Relaxed structures: Fm-3m BaTe(100) on P4/mbm KAlF4(001)

1 cell of BaTe(100) on 1 of KAlF4(001), with [01-1] along [100]; the film is strained by +0.4% and +0.4% in the plane and +0.2% along its normal. The learned potential PET-MAD placed the film on the substrate, for up to three pairs of terminations. DFT then relaxed up to 6 Å on each side of the interface, with the rest of the substrate held and the rest of the film rigid, and the same atoms of each slab alone.

The interface (6 Al, 6 Ba, 24 F, 6 K and 6 Te atoms), relaxed in r2SCAN+rVV10:
48
Lattice="4.9816 0 0 0 4.9816 0 0 0 51.2" pbc="T T F"
K 4.971 2.484 6.701
F 2.482 2.501 7.355
F 4.96 4.974 7.355
Al 4.971 0 9.127
F 1.517 0.964 9.124
F 4.023 1.542 9.126
Al 2.48 2.493 9.127
F 0.935 3.437 9.128
F 3.441 4.021 9.147
F 4.978 0.007 10.899
F 2.476 2.484 10.899
K 2.491 0 12.209
K 0 2.491 12.209
F 0 0 13.503
F 2.491 2.491 13.503
Al 0 0 15.271
F 1.546 0.945 15.271
F 4.037 1.546 15.271
Al 2.491 2.491 15.271
F 0.945 3.436 15.271
F 3.436 4.037 15.271
F 0 0 17.039
F 2.491 2.491 17.039
K 2.491 0 18.333
K 0 2.491 18.333
F 2.366 2.631 19.647
F 0.14 4.855 19.647
F 4.069 1.577 21.126
Al 0.042 0.052 21.403
F 1.587 1 21.388
Al 2.545 2.531 21.403
F 3.492 4.076 21.389
F 1.032 3.521 21.646
F 4.912 0.241 23.156
F 2.733 2.419 23.155
K 2.424 4.913 23.738
Ba 4.67 2.183 26.987
Te 2.177 4.672 27.092
Te 4.674 2.185 30.476
Ba 2.183 4.676 30.525
Ba 4.675 2.185 34.011
Te 2.184 4.676 34.011
Te 4.675 2.185 37.528
Ba 2.184 4.676 37.528
Ba 4.681 2.191 41.047
Te 2.188 4.682 41.026
Ba 2.19 4.678 44.444
Te 4.68 2.19 44.522

The strained slab of Fm-3m BaTe(100) alone (6 Ba and 6 Te atoms), relaxed in r2SCAN+rVV10:
12
Lattice="4.9816 0 0 0 4.9816 0 0 0 30.72" pbc="T T F"
Te 2.19 4.68 6.608
Ba 4.682 2.187 6.686
Te 4.678 2.19 10.104
Ba 2.188 4.678 10.082
Ba 4.676 2.185 13.601
Te 2.185 4.675 13.601
Te 4.676 2.185 17.118
Ba 2.185 4.675 17.118
Ba 4.683 2.19 20.637
Te 2.189 4.682 20.616
Ba 2.192 4.678 24.034
Te 4.681 2.189 24.112
